Relaxed surfaces of Zn2GaAsN4 (Pmn21)

Miller indices refer to the conventional cell with roughly a = 6.3 Å, b = 5.6 Å, c = 5.2 Å. A slab's termination, or an adsorbate's site, needn't be the most stable one. Unless it was free, the lattice is the bulk crystal's, which may come from another functional.

A (010) slab (4 As, 4 Ga, 16 N and 8 Zn atoms), relaxed in r2SCAN:
32
Lattice="5.2062 0 0 0 6.2543 0 0 0 23.2601" pbc="T T F"
N 4.659 1.495 7.026
N 4.659 4.759 7.026
Zn 2.755 1.546 7.23
Zn 2.755 4.708 7.23
As 5.193 0 7.847
N 1.8 0 7.934
Ga 0.004 3.127 7.896
N 1.946 3.127 8.088
N 4.558 0 9.578
Ga 2.621 0 9.739
N 4.417 3.127 9.722
As 2.63 3.127 9.788
N 2.038 1.641 10.635
N 2.038 4.613 10.635
Zn 0.002 1.55 10.672
Zn 0.002 4.704 10.672
N 4.641 1.486 12.625
Zn 2.605 1.577 12.589
Zn 2.605 4.677 12.589
N 4.641 4.768 12.625
As 0.027 0 13.472
N 1.814 0 13.538
Ga 0.018 3.127 13.521
N 1.955 3.127 13.682
N 4.549 0 15.172
N 4.403 3.127 15.326
Ga 2.607 0 15.364
As 2.589 3.127 15.413
Zn 0.152 1.581 16.03
Zn 0.152 4.673 16.03
N 2.056 1.632 16.234
N 2.056 4.622 16.234

A (110) slab (6 As, 6 Ga, 24 N and 12 Zn atoms), relaxed in r2SCAN:
48
Lattice="5.2062 0 0 0 8.3902 0 0 0 25.6546" pbc="T T F"
N 1.941 8.386 6.995
Ga 0.129 8.152 7.255
N 4.649 6.403 7.384
Zn 2.735 6.659 7.445
N 2.017 2.783 8.003
N 4.399 1.121 8.16
As 2.574 1.153 8.228
Zn 0.12 2.842 8.174
As 0.019 5.883 9.011
N 1.818 5.915 9.029
Zn 2.616 4.086 9.324
N 4.637 4.223 9.39
N 2.075 0.527 9.918
Zn 0.032 0.535 10.051
N 4.571 7.026 10.26
Ga 2.621 7.103 10.364
Ga 0.018 3.625 11.176
N 1.956 3.704 11.245
Zn 2.612 1.788 11.39
N 4.656 1.775 11.519
N 2.052 6.495 12.138
Zn 0.018 6.608 12.131
As 2.623 4.81 12.486
N 4.421 4.796 12.476
As 0.02 1.249 13.168
N 1.817 1.263 13.178
Zn 2.621 7.841 13.524
N 4.655 7.955 13.516
N 2.053 4.284 14.136
Zn 0.009 4.271 14.264
N 4.559 2.355 14.41
Ga 2.621 2.434 14.479
Ga 0.017 7.346 15.291
N 1.968 7.423 15.395
Zn 2.635 5.524 15.604
N 4.678 5.532 15.736
N 2.034 1.836 16.264
Zn 0.013 1.973 16.331
N 4.421 0.144 16.626
As 2.622 0.176 16.644
As 5.177 4.906 17.427
Zn 2.723 3.217 17.481
N 1.796 4.938 17.494
N 4.62 3.276 17.652
Zn 0.132 7.79 18.21
N 2.046 8.046 18.27
Ga 2.732 6.297 18.4
N 4.544 6.063 18.659

A (120) slab (8 As, 8 Ga, 32 N and 16 Zn atoms), relaxed in r2SCAN:
64
Lattice="5.2062 0 0 0 13.7019 0 0 0 25.0081" pbc="T T F"
N 4.644 13.15 7.062
Zn 2.739 13.4 7.193
N 1.928 1.462 7.303
Ga 0.119 1.146 7.489
N 4.66 10.426 8.284
As 0 12.109 8.425
Zn 2.753 10.486 8.491
N 1.813 12.186 8.459
As 2.566 2.199 8.822
N 4.391 2.187 8.75
N 2.007 3.819 9.095
Zn 0.107 3.837 9.264
N 4.66 7.47 9.601
Zn 2.75 7.584 9.773
Ga 0.01 9.31 9.756
N 1.953 9.391 9.922
N 4.575 12.877 9.979
Ga 2.625 12.94 10.123
N 2.066 1.086 10.247
Zn 0.022 1.045 10.364
Zn 2.608 4.652 10.755
N 4.626 4.786 10.836
As 5.206 6.501 10.996
N 1.799 6.481 11.056
N 4.426 10.059 11.417
As 2.635 10.084 11.477
N 2.048 11.792 11.621
Zn 0.007 11.895 11.63
Zn 2.598 1.839 12.044
N 4.648 1.783 12.149
Ga 0.012 3.676 12.332
N 1.949 3.711 12.45
N 4.552 7.136 12.558
Ga 2.615 7.172 12.676
N 2.045 9.064 12.859
Zn 5.201 9.009 12.964
Zn 2.61 12.655 13.378
N 4.651 12.757 13.387
As 0.031 0.764 13.531
N 1.822 0.788 13.591
As 2.603 4.346 14.012
N 4.402 4.366 13.952
N 2.023 6.061 14.172
Zn 0.004 6.196 14.253
Zn 2.625 9.803 14.644
N 4.669 9.762 14.762
Ga 0.021 11.61 14.885
N 1.972 11.672 15.029
N 4.556 1.456 15.086
Zn 0.147 3.263 15.235
Ga 2.614 1.537 15.252
N 2.057 3.377 15.407
Zn 2.71 7.01 15.744
N 4.61 7.029 15.913
As 5.169 8.648 16.187
N 1.788 8.661 16.258
Zn 0.15 0.361 16.517
N 4.416 12.363 16.549
As 2.603 12.44 16.583
N 2.057 0.421 16.724
Ga 2.722 9.701 17.519
N 4.531 9.385 17.705
Zn 0.135 11.149 17.815
N 2.04 11.399 17.946

A (230) slab (14 As, 14 Ga, 56 N and 28 Zn atoms), relaxed in r2SCAN:
112
Lattice="5.2062 0 0 0 21.844 0 0 0 26.758" pbc="T T F"
N 1.932 0.928 7.076
N 4.648 20.739 7.057
Zn 2.743 21.004 7.16
Ga 0.123 0.629 7.296
N 4.395 1.807 8.429
As 2.572 1.827 8.502
As 0.003 19.856 8.529
N 2.012 3.467 8.607
N 4.664 18.168 8.586
N 1.817 19.937 8.551
N 4.644 7.129 8.697
N 1.936 9.146 8.687
Zn 0.114 3.491 8.782
Zn 2.73 7.368 8.806
Zn 2.756 18.25 8.784
Ga 0.123 8.873 8.897
N 2.07 0.881 10.039
N 4.394 10.035 10.045
N 4.579 20.799 9.983
As 2.568 10.055 10.114
Ga 2.63 20.874 10.118
Zn 0.026 0.854 10.169
Zn 2.613 4.491 10.154
N 4.633 4.61 10.245
As 0.014 6.312 10.196
N 1.814 6.34 10.223
N 2.011 11.698 10.185
N 4.663 15.381 10.247
Ga 0.014 17.227 10.178
N 1.957 17.326 10.331
Zn 0.112 11.737 10.355
Zn 2.752 15.512 10.404
N 4.567 7.197 11.642
Zn 2.608 1.838 11.729
N 2.069 9.122 11.661
Zn 2.61 12.72 11.736
N 4.429 18.166 11.738
N 2.05 19.906 11.732
Zn 0.01 20.016 11.738
N 4.653 1.797 11.847
Ga 2.615 7.257 11.759
Zn 0.027 9.104 11.784
N 4.628 12.866 11.801
As 0.002 14.587 11.751
N 1.801 14.573 11.811
As 2.639 18.195 11.794
Ga 0.013 3.678 11.88
N 1.951 3.746 11.965
N 4.554 15.403 13.225
Ga 2.617 15.45 13.338
N 2.047 17.35 13.289
As 0.015 0.955 13.362
N 1.814 0.968 13.376
As 2.619 4.595 13.396
N 4.417 4.582 13.382
N 2.05 6.318 13.389
Zn 0.014 6.426 13.396
Zn 2.6 10.082 13.354
Ga 0.014 11.944 13.42
Zn 5.203 17.312 13.404
Zn 2.617 20.968 13.362
N 4.653 21.076 13.369
N 4.65 10.044 13.469
N 1.951 11.991 13.533
N 4.554 1.804 14.793
Ga 2.616 1.871 14.878
N 2.05 3.753 14.911
N 4.404 12.82 14.947
Zn 0.005 3.712 15.029
Zn 2.613 7.378 15.02
N 4.653 7.488 15.026
As 0.035 9.199 14.964
N 1.826 9.228 15.02
As 2.605 12.806 15.007
N 2.025 14.528 14.957
Zn 0.007 14.673 15.022
Zn 2.63 18.289 14.974
Ga 0.012 20.137 14.999
N 4.673 18.272 15.097
N 1.964 20.197 15.116
N 4.56 10.068 16.427
Zn 0.149 11.882 16.354
Zn 2.715 15.657 16.403
N 2.03 0.94 16.513
N 2.06 12.013 16.511
N 4.417 21.053 16.535
Zn 0.01 1.059 16.604
Zn 2.629 4.696 16.589
Ga 0.027 6.52 16.64
Ga 2.617 10.167 16.58
N 4.614 15.696 16.573
As 5.171 17.339 16.644
As 2.617 21.082 16.562
N 4.673 4.669 16.719
N 1.791 17.359 16.713
N 1.976 6.595 16.775
Ga 2.727 18.521 17.861
Zn 2.717 2.058 17.976
Zn 0.153 9.144 17.974
Zn 0.127 20.026 17.952
N 4.539 18.248 18.071
N 2.041 20.265 18.06
N 4.615 2.083 18.151
As 2.607 7.538 18.229
N 4.42 7.457 18.207
N 2.061 9.226 18.172
N 1.791 3.743 18.329
As 5.175 3.723 18.256
Ga 2.726 4.92 19.462
Zn 0.14 6.39 19.598
N 4.535 4.622 19.682
N 2.045 6.655 19.701
